Relaxed structures from a DFT study of a neutral In atom on Ga's site in clean GaAs(001)-c(4×4)β

They can include metastable forms and reference structures, such as a clean host or a free molecule. Learned potentials proposed many of the starting structures, and made any amorphous part.

A slab (As62Ga47H12In), relaxed in r2SCAN+rVV10 with the first 28 atoms held:
122
Lattice="11.2954 0 0 0 11.2954 0 0 0 32.5" pbc="T T F"
H 3.413 0.589 6
H 9.061 0.589 6
H 5.058 2.235 6
H 10.706 2.235 6
H 0.589 3.413 6
H 6.237 3.413 6
H 3.413 6.237 6
H 9.061 6.237 6
H 5.058 7.882 6
H 10.706 7.882 6
H 0.589 9.061 6
H 6.237 9.061 6
As 4.236 1.412 6.994
As 9.883 1.412 6.994
As 1.412 4.236 6.994
As 7.06 4.236 6.994
As 4.236 7.06 6.994
As 9.883 7.06 6.994
As 1.412 9.883 6.994
As 7.06 9.883 6.994
Ga 0 0 8.406
Ga 5.648 0 8.406
Ga 2.824 2.824 8.406
Ga 8.472 2.824 8.406
Ga 0 5.648 8.406
Ga 5.648 5.648 8.406
Ga 2.824 8.472 8.406
Ga 8.472 8.472 8.406
As 1.423 1.373 9.815
As 7.071 1.373 9.82
As 4.196 4.246 9.822
As 9.846 4.245 9.813
As 1.423 7.02 9.82
As 7.069 7.022 9.813
As 4.197 9.894 9.814
As 9.845 9.895 9.822
Ga 5.611 2.784 11.203
Ga 11.258 2.786 11.195
Ga 5.609 8.434 11.192
Ga 11.259 8.433 11.203
Ga 2.748 5.574 11.271
Ga 8.397 5.573 11.251
Ga 2.75 11.22 11.258
Ga 8.397 11.222 11.271
As 4.188 1.359 12.62
As 9.841 1.374 12.624
As 4.195 7.02 12.621
As 9.831 7.007 12.615
As 1.338 4.166 12.668
As 7 4.176 12.659
As 1.353 9.819 12.664
As 6.987 9.812 12.665
Ga 5.596 5.609 14.049
Ga 8.42 8.4 14.049
Ga 2.775 2.754 14.051
Ga 8.434 2.779 14.056
Ga 11.217 5.596 14.056
Ga 2.79 8.418 14.059
Ga 5.578 11.24 14.059
Ga 11.242 11.255 14.051
As 7.007 1.363 15.439
As 4.188 4.183 15.437
As 1.354 7.005 15.439
As 9.829 9.825 15.437
As 1.363 1.354 15.479
As 9.824 4.188 15.503
As 7.009 7.003 15.485
As 4.18 9.832 15.501
Ga 2.759 5.582 16.829
Ga 8.423 11.246 16.829
Ga 5.59 2.766 16.851
Ga 11.252 2.764 16.906
Ga 8.404 5.601 16.924
Ga 5.604 8.412 16.914
Ga 11.25 8.426 16.851
Ga 2.761 11.244 16.917
As 9.833 1.306 18.277
As 4.183 1.393 18.299
As 6.979 4.148 18.302
As 1.41 4.178 18.284
As 4.128 6.98 18.269
As 9.863 7.032 18.295
As 1.322 9.828 18.306
As 7.031 9.882 18.276
Ga 8.416 2.713 19.671
Ga 5.48 5.511 19.675
Ga -0.001 5.597 19.671
Ga 2.739 8.407 19.695
Ga 8.502 8.528 19.675
Ga 5.601 11.274 19.695
Ga 2.775 2.77 19.769
Ga 11.237 11.238 19.769
As 6.922 7.088 20.814
As 9.989 4.021 20.969
As 4.107 9.903 21.039
As 1.369 1.345 21.161
As 7.003 1.364 21.171
As 1.351 7.007 21.171
As 4.148 4.15 21.286
As 9.86 9.862 21.286
In 8.423 5.585 22.215
Ga 5.572 8.44 22.235
Ga 11.272 2.739 22.621
Ga 2.767 11.242 22.599
Ga 8.516 0.148 22.671
Ga 5.475 2.558 22.683
Ga 2.566 5.494 22.671
Ga 0.158 8.535 22.683
As 4.303 7.068 23.778
As 6.943 9.707 23.779
As 6.999 4.25 23.9
As 9.76 7.011 23.898
As 4.072 1.257 24.203
As 9.919 1.444 24.212
As 1.271 4.091 24.214
As 1.458 9.937 24.205
As 8.815 3.353 25.346
As 10.658 5.197 25.347
As 6.065 6.119 25.272
As 7.893 7.946 25.273
As 3.373 8.804 25.29
As 5.205 10.638 25.288

A slab (As62Ga47H12In), relaxed in r2SCAN+rVV10 with the first 28 atoms held:
122
Lattice="11.2954 0 0 0 11.2954 0 0 0 32.5" pbc="T T F"
H 3.413 0.589 6
H 9.061 0.589 6
H 5.058 2.235 6
H 10.706 2.235 6
H 0.589 3.413 6
H 6.237 3.413 6
H 3.413 6.237 6
H 9.061 6.237 6
H 5.058 7.882 6
H 10.706 7.882 6
H 0.589 9.061 6
H 6.237 9.061 6
As 4.236 1.412 6.994
As 9.883 1.412 6.994
As 1.412 4.236 6.994
As 7.06 4.236 6.994
As 4.236 7.06 6.994
As 9.883 7.06 6.994
As 1.412 9.883 6.994
As 7.06 9.883 6.994
Ga 0 0 8.406
Ga 5.648 0 8.406
Ga 2.824 2.824 8.406
Ga 8.472 2.824 8.406
Ga 0 5.648 8.406
Ga 5.648 5.648 8.406
Ga 2.824 8.472 8.406
Ga 8.472 8.472 8.406
As 1.423 1.373 9.817
As 7.071 1.372 9.818
As 4.196 4.247 9.821
As 9.845 4.247 9.815
As 1.423 7.021 9.819
As 7.07 7.021 9.814
As 4.197 9.895 9.815
As 9.845 9.895 9.821
Ga 5.61 2.784 11.199
Ga 11.257 2.787 11.195
Ga 5.61 8.434 11.192
Ga 11.259 8.433 11.201
Ga 2.747 5.574 11.269
Ga 8.397 5.573 11.258
Ga 2.75 11.22 11.261
Ga 8.397 11.222 11.269
As 4.19 1.362 12.62
As 9.84 1.373 12.622
As 4.195 7.019 12.619
As 9.835 7.01 12.618
As 1.339 4.168 12.666
As 6.996 4.171 12.661
As 1.351 9.817 12.665
As 6.988 9.813 12.664
Ga 2.775 2.758 14.049
Ga 5.59 5.604 14.049
Ga 8.424 8.405 14.05
Ga 11.24 11.255 14.049
Ga 8.43 2.773 14.057
Ga 11.222 5.599 14.058
Ga 2.79 8.416 14.058
Ga 5.581 11.242 14.057
As 4.179 4.186 15.447
As 1.361 7.003 15.449
As 9.827 9.833 15.446
As 1.365 1.354 15.47
As 7.011 1.355 15.451
As 9.82 4.189 15.493
As 7.011 6.998 15.472
As 4.18 9.835 15.492
Ga 5.588 2.764 16.849
Ga 11.254 8.431 16.849
Ga 11.247 2.764 16.887
Ga 2.757 5.582 16.857
Ga 8.404 5.601 16.916
Ga 5.607 8.409 16.89
Ga 2.763 11.247 16.91
Ga 8.425 11.244 16.859
As 9.843 1.327 18.29
As 4.183 1.388 18.298
As 6.977 4.15 18.292
As 1.376 4.171 18.29
As 4.149 6.995 18.273
As 9.862 7.034 18.283
As 1.326 9.836 18.302
As 7.03 9.845 18.281
Ga 8.423 2.744 19.677
Ga 5.509 5.533 19.674
Ga 11.263 5.596 19.681
Ga 2.749 8.422 19.686
Ga 8.502 8.497 19.695
Ga 5.601 11.248 19.677
Ga 2.756 2.765 19.751
Ga 11.246 11.247 19.771
As 7.008 7.004 20.897
As 9.891 4.119 21.043
As 7.053 1.305 21.111
As 1.35 7.017 21.136
As 4.116 9.898 21.056
As 1.371 1.35 21.178
As 4.097 4.204 21.215
As 9.87 9.858 21.275
Ga 8.427 5.603 22.232
Ga 5.601 8.42 22.228
Ga 11.253 2.773 22.6
Ga 2.559 5.516 22.632
Ga 0.139 8.502 22.646
Ga 2.738 11.206 22.645
Ga 8.538 0.145 22.66
In 5.45 2.537 22.766
As 4.327 7.045 23.758
As 9.72 6.956 23.759
As 6.935 9.72 23.773
As 7.133 4.372 23.859
As 9.934 1.464 24.202
As 1.287 4.106 24.176
As 1.423 9.857 24.213
As 3.965 1.14 24.382
As 7.951 7.957 25.212
As 8.873 3.41 25.328
As 10.688 5.248 25.282
As 6.129 6.158 25.255
As 3.34 8.714 25.29
As 5.18 10.531 25.35

A slab (As62Ga47H12In), relaxed in r2SCAN+rVV10 with the first 28 atoms held:
122
Lattice="11.2954 0 0 0 11.2954 0 0 0 32.5" pbc="T T F"
H 3.413 0.589 6
H 9.061 0.589 6
H 5.058 2.235 6
H 10.706 2.235 6
H 0.589 3.413 6
H 6.237 3.413 6
H 3.413 6.237 6
H 9.061 6.237 6
H 5.058 7.882 6
H 10.706 7.882 6
H 0.589 9.061 6
H 6.237 9.061 6
As 4.236 1.412 6.994
As 9.883 1.412 6.994
As 1.412 4.236 6.994
As 7.06 4.236 6.994
As 4.236 7.06 6.994
As 9.883 7.06 6.994
As 1.412 9.883 6.994
As 7.06 9.883 6.994
Ga 0 0 8.406
Ga 5.648 0 8.406
Ga 2.824 2.824 8.406
Ga 8.472 2.824 8.406
Ga 0 5.648 8.406
Ga 5.648 5.648 8.406
Ga 2.824 8.472 8.406
Ga 8.472 8.472 8.406
As 1.422 1.374 9.815
As 7.071 1.373 9.82
As 4.197 4.246 9.822
As 9.845 4.247 9.814
As 1.423 7.021 9.82
As 7.071 7.021 9.813
As 4.197 9.894 9.814
As 9.845 9.894 9.822
Ga 5.61 2.784 11.203
Ga 11.256 2.787 11.193
Ga 5.61 8.433 11.191
Ga 11.26 8.433 11.203
Ga 2.748 5.574 11.27
Ga 8.397 5.573 11.256
Ga 2.749 11.221 11.257
Ga 8.397 11.222 11.27
As 4.187 1.359 12.621
As 9.84 1.374 12.622
As 4.196 7.019 12.619
As 9.834 7.009 12.618
As 1.338 4.167 12.666
As 6.998 4.174 12.662
As 1.353 9.821 12.665
As 6.988 9.811 12.663
Ga 2.772 2.755 14.049
Ga 11.241 11.258 14.049
Ga 8.433 2.775 14.058
Ga 5.593 5.607 14.051
Ga 11.221 5.597 14.058
Ga 2.793 8.419 14.056
Ga 8.422 8.403 14.051
Ga 5.577 11.236 14.056
As 7.004 1.356 15.44
As 4.178 4.184 15.44
As 1.361 7.008 15.439
As 9.828 9.834 15.44
As 1.362 1.355 15.478
As 9.825 4.188 15.499
As 7.011 7.001 15.481
As 4.184 9.828 15.502
Ga 5.584 2.761 16.843
Ga 2.759 5.588 16.84
Ga 11.256 8.433 16.843
Ga 8.416 11.245 16.841
Ga 11.25 2.767 16.905
Ga 8.405 5.6 16.919
Ga 5.61 8.406 16.914
Ga 2.762 11.243 16.911
As 9.819 1.323 18.281
As 4.183 1.386 18.296
As 6.972 4.143 18.287
As 1.392 4.192 18.288
As 4.15 6.971 18.282
As 9.867 7.038 18.279
As 1.329 9.828 18.303
As 7.039 9.86 18.289
Ga 8.402 2.734 19.681
Ga 2.776 2.786 19.745
Ga 5.505 5.5 19.694
Ga 11.273 5.612 19.681
Ga 2.753 8.405 19.686
Ga 8.513 8.503 19.694
Ga 11.222 11.236 19.744
Ga 5.602 11.26 19.687
As 7.007 7.003 20.874
As 9.873 4.138 21.01
As 4.138 9.872 21.035
As 1.288 1.426 21.092
As 7.005 1.346 21.161
As 1.369 7.005 21.16
As 4.158 4.126 21.285
As 9.884 9.852 21.284
Ga 8.41 5.6 22.202
Ga 5.607 8.404 22.216
Ga 11.209 2.803 22.568
Ga 8.529 0.137 22.653
Ga 5.516 2.556 22.692
Ga 2.576 5.48 22.653
Ga 0.16 8.495 22.692
In 2.709 0.004 22.756
As 9.706 6.922 23.749
As 7.088 4.304 23.75
As 4.324 7.044 23.76
As 6.966 9.686 23.761
As 9.933 1.453 24.173
As 1.262 4.077 24.174
As 4.245 1.346 24.41
As 1.369 9.764 24.412
As 6.116 6.077 25.205
As 7.933 7.894 25.204
As 8.81 3.367 25.271
As 10.642 5.201 25.271
As 3.432 8.727 25.333
As 5.283 10.579 25.333

A slab (As62Ga47H12In), relaxed in r2SCAN+rVV10 with the first 28 atoms held:
122
Lattice="11.2954 0 0 0 11.2954 0 0 0 32.5" pbc="T T F"
H 3.413 0.589 6
H 9.061 0.589 6
H 5.058 2.235 6
H 10.706 2.235 6
H 0.589 3.413 6
H 6.237 3.413 6
H 3.413 6.237 6
H 9.061 6.237 6
H 5.058 7.882 6
H 10.706 7.882 6
H 0.589 9.061 6
H 6.237 9.061 6
As 4.236 1.412 6.994
As 9.883 1.412 6.994
As 1.412 4.236 6.994
As 7.06 4.236 6.994
As 4.236 7.06 6.994
As 9.883 7.06 6.994
As 1.412 9.883 6.994
As 7.06 9.883 6.994
Ga 0 0 8.406
Ga 5.648 0 8.406
Ga 2.824 2.824 8.406
Ga 8.472 2.824 8.406
Ga 0 5.648 8.406
Ga 5.648 5.648 8.406
Ga 2.824 8.472 8.406
Ga 8.472 8.472 8.406
As 1.422 1.373 9.815
As 7.071 1.373 9.821
As 4.198 4.248 9.82
As 9.845 4.246 9.815
As 1.423 7.021 9.821
As 7.069 7.02 9.812
As 4.197 9.895 9.815
As 9.845 9.895 9.821
Ga 5.611 2.787 11.202
Ga 11.258 2.785 11.194
Ga 5.609 8.43 11.189
Ga 11.258 8.434 11.204
Ga 2.751 5.575 11.268
Ga 8.393 5.572 11.255
Ga 2.748 11.221 11.26
Ga 8.398 11.222 11.27
As 4.187 1.366 12.618
As 9.842 1.372 12.625
As 4.196 7.02 12.623
As 9.828 7.011 12.614
As 1.344 4.165 12.662
As 6.998 4.174 12.667
As 1.351 9.82 12.669
As 6.989 9.806 12.658
Ga 11.22 5.596 14.04
Ga 5.579 11.237 14.04
Ga 2.774 2.758 14.057
Ga 8.435 2.773 14.062
Ga 5.592 5.608 14.057
Ga 2.79 8.418 14.062
Ga 8.42 8.403 14.055
Ga 11.24 11.256 14.058
As 7.011 1.337 15.433
As 1.344 7.004 15.433
As 1.363 1.357 15.485
As 4.18 4.187 15.454
As 9.842 4.187 15.489
As 7.01 7.003 15.488
As 4.18 9.848 15.489
As 9.825 9.832 15.45
Ga 5.592 2.74 16.831
Ga 2.734 5.586 16.84
Ga 11.254 2.768 16.915
Ga 8.43 5.601 16.905
Ga 5.607 8.436 16.895
Ga 11.251 8.428 16.853
Ga 2.762 11.248 16.924
Ga 8.422 11.245 16.862
As 7.054 4.075 18.229
As 4.078 7.058 18.222
As 9.845 1.313 18.305
As 4.181 1.396 18.312
As 1.393 4.178 18.319
As 9.866 7.035 18.298
As 1.31 9.842 18.312
As 7.033 9.863 18.304
Ga 8.433 2.717 19.702
In 5.47 5.474 19.726
Ga 11.266 5.599 19.703
Ga 2.72 8.43 19.702
Ga 8.526 8.523 19.707
Ga 5.597 11.269 19.702
Ga 2.743 2.74 19.793
Ga 11.235 11.238 19.785
As 7.074 7.073 20.967
As 9.895 4.113 21.054
As 4.112 9.895 21.054
As 1.34 1.339 21.193
As 7 1.356 21.175
As 1.358 6.999 21.176
As 9.869 9.869 21.301
As 4.052 4.052 21.408
Ga 8.44 5.595 22.254
Ga 5.597 8.443 22.254
Ga 11.235 2.766 22.632
Ga 2.766 11.234 22.633
Ga 8.509 0.146 22.684
Ga 5.492 2.523 22.725
Ga 2.524 5.491 22.726
Ga 0.146 8.509 22.684
As 7.06 4.301 23.771
As 9.715 6.933 23.81
As 4.303 7.06 23.768
As 6.934 9.716 23.812
As 9.906 1.449 24.224
As 1.449 9.904 24.224
As 4.089 1.231 24.255
As 1.231 4.089 24.256
As 6.09 6.091 25.219
As 7.905 7.904 25.234
As 8.773 3.369 25.306
As 10.604 5.198 25.345
As 3.368 8.769 25.306
As 5.196 10.603 25.345

A slab (As62Ga47H12In), relaxed in r2SCAN+rVV10 with the first 28 atoms held:
122
Lattice="11.2954 0 0 0 11.2954 0 0 0 32.5" pbc="T T F"
H 3.413 0.589 6
H 9.061 0.589 6
H 5.058 2.235 6
H 10.706 2.235 6
H 0.589 3.413 6
H 6.237 3.413 6
H 3.413 6.237 6
H 9.061 6.237 6
H 5.058 7.882 6
H 10.706 7.882 6
H 0.589 9.061 6
H 6.237 9.061 6
As 4.236 1.412 6.994
As 9.883 1.412 6.994
As 1.412 4.236 6.994
As 7.06 4.236 6.994
As 4.236 7.06 6.994
As 9.883 7.06 6.994
As 1.412 9.883 6.994
As 7.06 9.883 6.994
Ga 0 0 8.406
Ga 5.648 0 8.406
Ga 2.824 2.824 8.406
Ga 8.472 2.824 8.406
Ga 0 5.648 8.406
Ga 5.648 5.648 8.406
Ga 2.824 8.472 8.406
Ga 8.472 8.472 8.406
As 1.422 1.373 9.817
As 7.072 1.374 9.818
As 4.197 4.246 9.823
As 9.844 4.245 9.812
As 1.423 7.021 9.819
As 7.07 7.021 9.815
As 4.197 9.894 9.813
As 9.846 9.894 9.823
Ga 5.614 2.785 11.202
Ga 11.253 2.786 11.193
Ga 5.608 8.434 11.191
Ga 11.261 8.432 11.204
Ga 2.747 5.575 11.27
Ga 8.396 5.57 11.256
Ga 2.751 11.219 11.26
Ga 8.398 11.226 11.268
As 4.195 1.359 12.617
As 9.841 1.374 12.627
As 4.194 7.021 12.621
As 9.836 7.003 12.614
As 1.332 4.169 12.662
As 6.998 4.174 12.667
As 1.354 9.817 12.669
As 6.987 9.818 12.658
Ga 2.773 2.756 14.032
Ga 8.421 8.404 14.032
Ga 8.432 2.774 14.065
Ga 5.59 5.61 14.054
Ga 11.22 5.596 14.064
Ga 2.791 8.415 14.066
Ga 5.582 11.24 14.063
Ga 11.242 11.255 14.054
As 4.161 4.188 15.431
As 9.828 9.815 15.432
As 1.381 1.354 15.466
As 7.01 1.356 15.456
As 9.823 4.188 15.508
As 1.36 7.001 15.454
As 7.008 7.021 15.468
As 4.184 9.832 15.505
Ga 5.562 2.767 16.831
Ga 8.426 11.221 16.84
Ga 11.275 2.766 16.889
Ga 2.757 5.581 16.863
Ga 8.401 5.627 16.905
Ga 5.608 8.414 16.919
Ga 11.251 8.426 16.855
Ga 2.766 11.245 16.922
As 9.911 1.251 18.232
As 6.9 4.223 18.231
As 4.183 1.392 18.311
As 1.389 4.179 18.315
As 4.138 6.993 18.294
As 9.863 7.034 18.299
As 1.337 9.818 18.311
As 7.032 9.865 18.307
In 8.404 2.731 19.72
Ga 5.482 5.533 19.708
Ga 11.29 5.624 19.706
Ga 2.744 8.409 19.706
Ga 8.501 8.5 19.707
Ga 5.575 11.247 19.711
Ga 2.77 2.767 19.78
Ga 11.263 11.221 19.778
As 7.007 7.002 20.905
As 9.983 4.189 21.144
As 4.103 9.882 21.066
As 1.358 1.357 21.18
As 1.368 7.017 21.18
As 6.918 1.272 21.277
As 4.142 4.146 21.294
As 9.861 9.865 21.29
Ga 5.6 8.418 22.237
Ga 8.422 5.616 22.258
Ga 2.757 11.242 22.629
Ga 8.516 0.12 22.715
Ga 5.444 2.566 22.727
Ga 11.288 2.769 22.668
Ga 2.566 5.492 22.683
Ga 0.138 8.518 22.681
As 7.063 4.301 23.775
As 9.693 6.961 23.81
As 4.308 7.063 23.772
As 6.942 9.688 23.805
As 9.923 1.449 24.229
As 1.44 9.913 24.221
As 4.043 1.261 24.26
As 1.297 4.107 24.265
As 6.085 6.085 25.23
As 8.797 3.381 25.299
As 10.629 5.214 25.312
As 7.891 7.901 25.265
As 3.369 8.786 25.295
As 5.193 10.623 25.31

A slab (As62Ga47H12In), relaxed in r2SCAN+rVV10 with the first 28 atoms held:
122
Lattice="11.2954 0 0 0 11.2954 0 0 0 32.5" pbc="T T F"
H 3.413 0.589 6
H 9.061 0.589 6
H 5.058 2.235 6
H 10.706 2.235 6
H 0.589 3.413 6
H 6.237 3.413 6
H 3.413 6.237 6
H 9.061 6.237 6
H 5.058 7.882 6
H 10.706 7.882 6
H 0.589 9.061 6
H 6.237 9.061 6
As 4.236 1.412 6.994
As 9.883 1.412 6.994
As 1.412 4.236 6.994
As 7.06 4.236 6.994
As 4.236 7.06 6.994
As 9.883 7.06 6.994
As 1.412 9.883 6.994
As 7.06 9.883 6.994
Ga 0 0 8.406
Ga 5.648 0 8.406
Ga 2.824 2.824 8.406
Ga 8.472 2.824 8.406
Ga 0 5.648 8.406
Ga 5.648 5.648 8.406
Ga 2.824 8.472 8.406
Ga 8.472 8.472 8.406
As 1.424 1.375 9.814
As 7.07 1.373 9.82
As 4.195 4.245 9.82
As 9.845 4.247 9.815
As 1.422 7.021 9.82
As 7.071 7.021 9.813
As 4.197 9.895 9.815
As 9.845 9.894 9.821
Ga 5.607 2.783 11.202
Ga 11.261 2.788 11.193
Ga 5.611 8.433 11.191
Ga 11.258 8.434 11.204
Ga 2.747 5.57 11.268
Ga 8.397 5.575 11.257
Ga 2.751 11.224 11.259
Ga 8.397 11.221 11.269
As 4.189 1.36 12.628
As 9.847 1.372 12.617
As 4.197 7.014 12.613
As 9.832 7.011 12.622
As 1.338 4.167 12.671
As 6.992 4.175 12.658
As 1.351 9.825 12.661
As 6.99 9.811 12.665
Ga 8.433 2.774 14.04
Ga 2.791 8.416 14.04
Ga 2.773 2.756 14.058
Ga 5.59 5.607 14.054
Ga 11.22 5.599 14.062
Ga 8.421 8.405 14.058
Ga 5.582 11.236 14.062
Ga 11.241 11.257 14.055
As 7.029 1.353 15.434
As 1.359 7.022 15.435
As 1.361 1.355 15.486
As 4.18 4.187 15.453
As 9.805 4.19 15.488
As 7.008 7.001 15.485
As 4.184 9.811 15.488
As 9.828 9.834 15.452
Ga 5.616 2.764 16.828
Ga 2.758 5.61 16.838
Ga 11.223 2.769 16.888
Ga 8.399 5.601 16.928
Ga 5.606 8.405 16.92
Ga 11.252 8.432 16.857
Ga 2.763 11.217 16.897
Ga 8.426 11.247 16.865
As 4.256 1.317 18.228
As 1.315 4.252 18.236
As 9.833 1.327 18.311
As 6.975 4.146 18.307
As 4.149 6.977 18.301
As 9.851 7.046 18.296
As 1.324 9.83 18.318
As 7.043 9.848 18.302
Ga 8.412 2.741 19.706
Ga 5.527 5.529 19.716
Ga 11.244 5.622 19.702
Ga 2.744 8.409 19.706
Ga 8.502 8.499 19.714
Ga 5.619 11.246 19.702
In 2.778 2.773 19.793
Ga 11.217 11.22 19.787
As 7.015 7.014 20.917
As 9.897 4.113 21.058
As 4.111 9.898 21.058
As 7.003 1.359 21.174
As 1.36 7.002 21.175
As 1.279 1.279 21.27
As 9.851 9.852 21.304
As 4.232 4.233 21.396
Ga 8.419 5.587 22.24
Ga 5.59 8.423 22.239
Ga 8.514 0.154 22.686
Ga 5.52 2.57 22.714
Ga 11.214 2.763 22.66
Ga 2.57 5.519 22.716
Ga 0.154 8.514 22.686
Ga 2.762 11.213 22.66
As 7.087 4.306 23.807
As 9.709 6.943 23.777
As 4.307 7.088 23.803
As 6.943 9.71 23.778
As 4.093 1.264 24.228
As 1.264 4.093 24.229
As 9.891 1.457 24.255
As 1.457 9.891 24.254
As 6.107 6.109 25.235
As 7.921 7.921 25.223
As 8.804 3.404 25.34
As 10.64 5.229 25.313
As 3.403 8.801 25.34
As 5.226 10.639 25.313

A slab (As62Ga47H12In), relaxed in r2SCAN+rVV10 with the first 28 atoms held:
122
Lattice="11.2954 0 0 0 11.2954 0 0 0 32.5" pbc="T T F"
H 3.413 0.589 6
H 9.061 0.589 6
H 5.058 2.235 6
H 10.706 2.235 6
H 0.589 3.413 6
H 6.237 3.413 6
H 3.413 6.237 6
H 9.061 6.237 6
H 5.058 7.882 6
H 10.706 7.882 6
H 0.589 9.061 6
H 6.237 9.061 6
As 4.236 1.412 6.994
As 9.883 1.412 6.994
As 1.412 4.236 6.994
As 7.06 4.236 6.994
As 4.236 7.06 6.994
As 9.883 7.06 6.994
As 1.412 9.883 6.994
As 7.06 9.883 6.994
Ga 0 0 8.406
Ga 5.648 0 8.406
Ga 2.824 2.824 8.406
Ga 8.472 2.824 8.406
Ga 0 5.648 8.406
Ga 5.648 5.648 8.406
Ga 2.824 8.472 8.406
Ga 8.472 8.472 8.406
As 1.424 1.372 9.818
As 7.068 1.378 9.816
As 4.201 4.244 9.819
As 9.845 4.246 9.818
As 1.418 7.023 9.817
As 7.07 7.021 9.817
As 4.196 9.896 9.816
As 9.847 9.89 9.819
Ga 5.611 2.785 11.209
Ga 11.258 2.785 11.197
Ga 5.608 8.435 11.194
Ga 11.258 8.432 11.209
Ga 2.748 5.573 11.253
Ga 8.397 5.573 11.262
Ga 2.75 11.22 11.267
Ga 8.397 11.223 11.253
As 4.19 1.361 12.631
As 9.842 1.356 12.613
As 4.177 7.021 12.609
As 9.833 7.009 12.629
As 1.356 4.165 12.657
As 6.998 4.174 12.673
As 1.351 9.817 12.674
As 6.986 9.83 12.653
Ga 8.435 2.749 14.047
Ga 5.565 5.609 14.038
Ga 11.246 5.594 14.047
Ga 8.419 8.43 14.039
Ga 2.776 2.757 14.063
Ga 2.787 8.414 14.07
Ga 5.581 11.241 14.071
Ga 11.239 11.253 14.063
As 9.897 4.115 15.441
As 6.934 7.077 15.419
As 1.374 1.342 15.49
As 7.01 1.356 15.465
As 4.18 4.186 15.462
As 1.36 7.002 15.465
As 4.169 9.842 15.511
As 9.826 9.832 15.463
Ga 5.563 2.74 16.87
Ga 11.271 2.744 16.921
Ga 2.759 5.581 16.875
Ga 5.584 8.431 16.927
Ga 11.276 8.453 16.87
Ga 2.761 11.243 16.934
Ga 8.423 11.246 16.875
In 8.402 5.602 16.958
As 9.832 1.326 18.318
As 4.167 1.377 18.325
As 1.388 4.178 18.325
As 4.149 6.978 18.309
As 1.337 9.843 18.333
As 7.031 9.861 18.316
As 6.893 4.062 18.403
As 9.947 7.116 18.396
Ga 8.41 2.709 19.745
Ga 5.476 5.507 19.75
Ga 0.003 5.602 19.746
Ga 2.747 8.408 19.718
Ga 8.505 8.531 19.75
Ga 5.599 11.265 19.718
Ga 2.766 2.767 19.794
Ga 11.239 11.246 19.794
As 7.006 7.004 20.909
As 9.896 4.114 21.066
As 4.117 9.893 21.07
As 7.005 1.333 21.21
As 1.355 1.359 21.194
As 1.381 7.004 21.211
As 4.126 4.142 21.326
As 9.867 9.883 21.326
Ga 8.415 5.591 22.239
Ga 5.597 8.415 22.243
Ga 11.242 2.768 22.64
Ga 2.765 11.243 22.634
Ga 8.519 0.145 22.723
Ga 5.49 2.564 22.694
Ga 2.569 5.489 22.723
Ga 0.149 8.519 22.695
As 7.066 4.306 23.784
As 9.703 6.942 23.782
As 4.314 7.065 23.791
As 6.944 9.697 23.794
As 4.089 1.262 24.232
As 9.92 1.458 24.245
As 1.256 4.089 24.246
As 1.452 9.918 24.233
As 6.103 6.096 25.237
As 7.916 7.905 25.238
As 8.793 3.389 25.314
As 10.622 5.219 25.314
As 3.382 8.795 25.31
As 5.211 10.626 25.311
